Relaxed structures: I4/mmm Ba2HfS4(001) on R-3 NiTiO3(10-14)

3 cells of Ba2HfS4(001) on 1 of NiTiO3(10-14), with [010] along [1-210]; the film is strained by +2.0% and −0.2% in the plane and −0.3% along its normal. The learned potential PET-MAD placed the film on the substrate, for up to three pairs of terminations. DFT then relaxed up to 6 Å on each side of the interface, with the rest of the substrate held and the rest of the film rigid, and the same atoms of each slab alone.

The interface (18 Ba, 9 Hf, 28 Ni, 84 O, 36 S and 28 Ti atoms), relaxed in r2SCAN+rVV10:
203
Lattice="5.0184 0 0 0 14.7383 0 0 0 56" pbc="T T F"
O 1.003 0.345 7.435
O 1.004 7.716 7.435
O 3.316 1.376 8.081
O 1.892 5.066 8.102
O 3.316 8.746 8.081
O 1.891 12.436 8.101
Ti 2.356 6.833 8.413
Ti 2.357 14.202 8.413
Ni 2.427 3.103 8.549
Ni 2.426 10.472 8.549
Ti 4.942 0.93 8.741
Ti 4.942 8.3 8.741
Ni 0.109 4.736 9.002
Ni 0.109 12.105 9.002
O 0.589 2.723 9.115
O 4.157 6.466 9.06
O 0.589 10.092 9.116
O 4.157 13.835 9.06
O 1.516 7.358 9.94
O 1.516 14.727 9.939
O 3.483 3.828 10.09
O 3.484 11.197 10.09
O 4.301 1.158 10.823
O 4.302 8.527 10.823
O 0.83 4.755 10.888
O 0.83 12.124 10.889
Ti 4.992 2.828 11.136
Ni 4.996 6.591 11.144
Ti 4.992 10.197 11.136
Ni 4.996 13.96 11.144
Ni 2.496 0.653 11.595
Ti 2.503 4.373 11.587
Ni 2.496 8.023 11.596
Ti 2.504 11.742 11.587
O 1.666 2.482 11.843
O 1.666 9.851 11.843
O 3.201 6.058 11.927
O 3.201 13.427 11.927
O 4.035 3.418 12.626
O 4.035 10.788 12.626
O 0.973 7.186 12.823
O 0.973 14.555 12.823
O 3.329 0.766 13.58
O 1.788 4.538 13.559
O 3.329 8.135 13.58
O 1.788 11.907 13.559
Ni 2.509 2.601 13.819
Ni 2.509 9.97 13.819
Ti 2.509 6.236 13.883
Ti 2.509 13.605 13.883
Ti 0 0.387 14.293
Ti 0 7.756 14.293
Ni 0 4.021 14.357
Ni 0 11.39 14.357
O 0.722 2.084 14.616
O 4.199 5.857 14.595
O 0.722 9.453 14.616
O 4.199 13.226 14.595
O 1.541 6.839 15.368
O 1.541 14.209 15.368
O 3.477 3.2 15.493
O 3.477 10.569 15.493
O 4.297 0.586 16.244
O 4.297 7.955 16.244
O 0.819 4.183 16.265
O 0.819 11.552 16.265
Ni 0 6.019 16.503
Ni 0 13.388 16.503
Ti 0 2.284 16.567
Ti 0 9.653 16.567
Ni 2.509 0.069 17.042
Ti 2.509 3.804 16.978
Ni 2.509 7.438 17.042
Ti 2.509 11.173 16.978
O 1.69 1.905 17.28
O 3.231 5.502 17.301
O 1.69 9.274 17.28
O 3.231 12.871 17.301
O 4.05 2.888 18.052
O 4.05 10.257 18.052
O 0.968 6.618 18.177
O 0.968 13.987 18.177
O 3.329 0.232 18.95
O 1.788 4.004 18.929
O 3.329 7.601 18.95
O 1.788 11.373 18.929
Ni 2.509 2.067 19.188
Ni 2.509 9.436 19.188
Ti 2.509 5.702 19.252
Ti 2.509 13.071 19.252
Ni 0 3.487 19.727
Ti 0 7.222 19.663
Ni 0 10.856 19.727
Ti 0 14.591 19.663
O 0.722 1.55 19.986
O 4.199 5.322 19.965
O 0.722 8.919 19.986
O 4.199 12.692 19.965
O 1.54 6.298 20.718
O 1.545 13.667 20.743
O 3.487 2.645 20.898
O 3.478 10.043 20.894
O 4.289 0.043 21.632
O 4.306 7.421 21.602
O 0.821 3.62 21.655
O 0.821 11.023 21.661
Ni 5.01 5.461 21.829
Ti 5.005 9.124 21.937
Ni 0.011 12.868 21.919
Ti 4.998 1.723 21.983
Ti 2.494 3.245 22.362
Ni 2.534 6.891 22.375
Ti 2.488 10.645 22.386
Ni 2.507 14.229 22.458
O 1.707 1.334 22.638
O 3.218 4.932 22.623
O 1.706 8.73 22.595
O 3.233 12.325 22.691
O 1.01 6.074 23.41
O 4.087 2.3 23.502
O 4.07 9.672 23.459
O 0.963 13.483 23.613
O 3.352 7.051 24.337
O 1.827 3.384 24.366
O 1.808 10.754 24.373
Ni 2.499 1.435 24.462
Ni 2.491 8.828 24.451
O 3.419 14.383 24.474
Ti 2.575 5.139 24.597
Ti 2.64 12.514 24.681
Ti 0.13 6.641 24.882
O 4.235 4.82 25.167
Ni 0.001 10.153 25.173
Ti 0.172 14.034 25.228
Ni 0.021 3 25.27
O 0.793 8.314 25.259
O 4.183 11.951 25.396
O 0.831 1.033 25.469
O 1.482 5.744 25.938
O 1.579 13.053 26.077
S 4.197 9.171 27.614
S 4.395 3.441 27.652
S 4.269 14.08 27.782
Ba 1.78 1.414 28.049
Ba 1.922 6.785 28.112
Ba 1.939 11.539 28.078
S 1.871 4.107 30.145
S 4.398 6.523 30.097
Hf 4.378 3.997 30.16
S 1.838 9.025 30.313
Hf 4.354 9.012 30.269
S 4.39 11.445 30.266
S 1.843 13.863 30.312
Hf 4.349 13.914 30.274
S 4.374 1.594 30.491
Ba 1.845 1.6 32.471
Ba 1.845 6.512 32.471
Ba 1.845 11.425 32.471
S 4.354 4.056 32.797
S 4.354 8.969 32.797
S 4.354 13.882 32.797
S 1.845 1.6 35.546
S 1.845 6.513 35.546
S 1.845 11.425 35.546
Ba 4.354 4.056 35.872
Ba 4.354 8.969 35.872
Ba 4.354 13.881 35.872
Hf 1.845 1.6 38.095
S 4.354 1.599 38.095
S 1.845 4.056 38.095
Hf 1.845 6.513 38.095
S 4.354 6.512 38.095
S 1.845 8.969 38.095
Hf 1.845 11.425 38.095
S 4.354 11.425 38.095
S 1.845 13.882 38.095
Ba 4.354 4.056 40.318
Ba 4.354 8.969 40.318
Ba 4.354 13.882 40.318
S 1.845 1.6 40.644
S 1.845 6.513 40.644
S 1.845 11.426 40.644
S 4.354 4.056 43.394
S 4.354 8.969 43.394
S 4.354 13.882 43.394
Ba 1.845 1.599 43.72
Ba 1.845 6.512 43.72
Ba 1.845 11.425 43.72
S 4.358 1.598 45.932
S 1.846 4.054 45.942
S 4.358 6.511 45.932
S 1.846 8.967 45.942
S 4.358 11.424 45.932
S 1.846 13.88 45.942
Hf 4.356 4.054 45.98
Hf 4.356 8.967 45.98
Hf 4.356 13.88 45.98
Ba 1.849 1.598 48.057
Ba 1.849 6.511 48.057
Ba 1.849 11.424 48.057
S 4.35 4.053 48.488
S 4.35 8.966 48.488
S 4.35 13.878 48.488

The slab of R-3 NiTiO3(10-14) alone (28 Ni, 84 O and 28 Ti atoms), relaxed in r2SCAN+rVV10:
140
Lattice="5.0184 0 0 0 14.7383 0 0 0 32" pbc="T T F"
O 1.003 0.345 6.663
O 1.004 7.716 6.663
O 3.316 1.376 7.309
O 1.892 5.066 7.33
O 3.316 8.746 7.309
O 1.891 12.436 7.329
Ti 2.356 6.833 7.641
Ti 2.357 14.202 7.641
Ni 2.427 3.103 7.777
Ni 2.426 10.472 7.777
Ti 4.942 0.93 7.969
Ti 4.942 8.3 7.969
Ni 0.109 4.736 8.23
Ni 0.109 12.105 8.23
O 0.589 2.723 8.343
O 4.157 6.466 8.288
O 0.589 10.092 8.344
O 4.157 13.835 8.288
O 1.516 7.358 9.168
O 1.516 14.727 9.167
O 3.483 3.828 9.318
O 3.484 11.197 9.318
O 4.301 1.158 10.051
O 0.83 4.755 10.116
O 4.302 8.527 10.051
O 0.83 12.124 10.117
Ti 4.992 2.828 10.364
Ni 4.996 6.591 10.372
Ti 4.992 10.197 10.364
Ni 4.996 13.96 10.372
Ni 2.496 0.653 10.823
Ti 2.503 4.373 10.815
Ni 2.496 8.023 10.823
Ti 2.504 11.742 10.815
O 1.666 2.482 11.071
O 1.666 9.851 11.071
O 3.201 6.058 11.155
O 3.201 13.427 11.155
O 4.035 3.418 11.854
O 4.035 10.788 11.854
O 0.973 7.186 12.051
O 0.973 14.555 12.05
O 3.329 0.766 12.808
O 1.788 4.538 12.787
O 3.329 8.135 12.808
O 1.788 11.907 12.787
Ni 2.509 2.601 13.046
Ni 2.509 9.97 13.046
Ti 2.509 6.236 13.11
Ti 2.509 13.605 13.11
Ti 0 0.387 13.521
Ti 0 7.756 13.521
Ni 0 4.021 13.585
Ni 0 11.39 13.585
O 0.722 2.084 13.844
O 4.199 5.857 13.823
O 0.722 9.453 13.844
O 4.199 13.226 13.823
O 1.541 6.839 14.595
O 1.541 14.209 14.595
O 3.477 3.2 14.72
O 3.477 10.569 14.72
O 4.297 0.586 15.472
O 0.819 4.183 15.493
O 4.297 7.955 15.472
O 0.819 11.552 15.493
Ni 0 6.019 15.731
Ni 0 13.388 15.731
Ti 0 2.284 15.795
Ti 0 9.653 15.795
Ti 2.509 3.804 16.206
Ti 2.509 11.173 16.206
Ni 2.509 0.069 16.27
Ni 2.509 7.438 16.27
O 1.69 1.905 16.508
O 3.231 5.502 16.529
O 1.69 9.274 16.508
O 3.231 12.871 16.529
O 4.05 2.888 17.28
O 4.05 10.257 17.28
O 0.968 6.618 17.405
O 0.968 13.987 17.405
O 3.329 0.232 18.177
O 1.788 4.004 18.157
O 3.329 7.601 18.177
O 1.788 11.373 18.157
Ni 2.509 2.067 18.416
Ni 2.509 9.436 18.416
Ti 2.509 5.702 18.48
Ti 2.509 13.071 18.48
Ti 0 7.222 18.89
Ti 0 14.591 18.89
Ni 0 3.487 18.954
Ni 0 10.856 18.954
O 0.722 1.55 19.213
O 4.199 5.322 19.193
O 0.722 8.919 19.213
O 4.199 12.692 19.193
O 1.547 6.295 19.962
O 1.547 13.664 19.962
O 3.482 2.667 20.113
O 3.482 10.036 20.113
O 4.299 0.041 20.843
O 4.299 7.411 20.843
O 0.824 3.638 20.893
O 0.824 11.007 20.893
Ni 0.005 5.478 21.103
Ni 0.005 12.847 21.103
Ti 5.013 1.731 21.159
Ti 5.013 9.1 21.159
Ti 2.512 3.29 21.606
Ti 2.512 10.659 21.606
Ni 2.528 6.858 21.662
Ni 2.528 14.227 21.662
O 1.7 1.338 21.836
O 1.7 8.707 21.836
O 3.249 4.951 21.92
O 3.249 12.32 21.92
O 4.037 2.287 22.667
O 4.037 9.656 22.667
O 0.992 6.079 22.753
O 0.992 13.448 22.753
O 1.847 3.381 23.582
O 1.847 10.75 23.582
Ni 2.431 1.408 23.684
O 3.358 7.011 23.677
Ni 2.431 8.777 23.684
O 3.358 14.38 23.677
Ti 2.595 5.163 23.985
Ti 2.595 12.532 23.985
Ni 0.044 2.953 24.2
Ni 0.044 10.322 24.2
Ti 0.18 6.648 24.282
Ti 0.18 14.018 24.282
O 0.671 1.044 24.531
O 0.671 8.413 24.531
O 4.226 4.679 24.595
O 4.226 12.048 24.596
O 1.498 5.767 25.276
O 1.498 13.136 25.276

The strained slab of I4/mmm Ba2HfS4(001) alone (18 Ba, 9 Hf and 36 S atoms), relaxed in r2SCAN+rVV10:
63
Lattice="5.0184 0 0 0 14.7383 0 0 0 34.56" pbc="T T F"
S 4.341 4.056 6.877
S 4.341 8.968 6.877
S 4.341 13.881 6.877
Ba 1.834 1.6 7.287
Ba 1.834 6.512 7.287
Ba 1.834 11.425 7.287
S 4.345 1.599 9.435
S 1.834 4.056 9.426
Hf 4.342 4.056 9.392
S 4.345 6.512 9.435
S 1.834 8.969 9.426
Hf 4.342 8.968 9.392
S 4.345 11.425 9.435
S 1.834 13.881 9.426
Hf 4.342 13.881 9.392
Ba 1.833 1.6 11.655
Ba 1.833 6.513 11.655
Ba 1.833 11.425 11.655
S 4.343 4.057 11.981
S 4.343 8.969 11.981
S 4.343 13.882 11.981
S 1.833 1.6 14.731
S 1.833 6.513 14.731
S 1.833 11.426 14.731
Ba 4.342 4.056 15.057
Ba 4.342 8.969 15.057
Ba 4.342 13.882 15.057
Hf 1.833 1.6 17.28
S 4.343 1.6 17.28
S 1.833 4.056 17.28
Hf 1.833 6.513 17.28
S 4.343 6.512 17.28
S 1.833 8.969 17.28
Hf 1.833 11.426 17.28
S 4.343 11.425 17.28
S 1.833 13.882 17.28
Ba 4.342 4.056 19.503
Ba 4.342 8.969 19.503
Ba 4.342 13.882 19.503
S 1.833 1.6 19.829
S 1.833 6.513 19.829
S 1.833 11.426 19.829
S 4.343 4.056 22.578
S 4.343 8.969 22.578
S 4.343 13.882 22.578
Ba 1.833 1.6 22.904
Ba 1.833 6.512 22.904
Ba 1.833 11.425 22.904
S 4.347 1.598 25.117
S 1.834 4.055 25.127
S 4.347 6.511 25.117
S 1.834 8.967 25.127
S 4.347 11.424 25.117
S 1.834 13.88 25.127
Hf 4.345 4.054 25.164
Hf 4.345 8.967 25.164
Hf 4.345 13.88 25.164
Ba 1.837 1.598 27.242
Ba 1.837 6.511 27.242
Ba 1.837 11.424 27.242
S 4.338 4.053 27.672
S 4.338 8.966 27.672
S 4.338 13.879 27.672
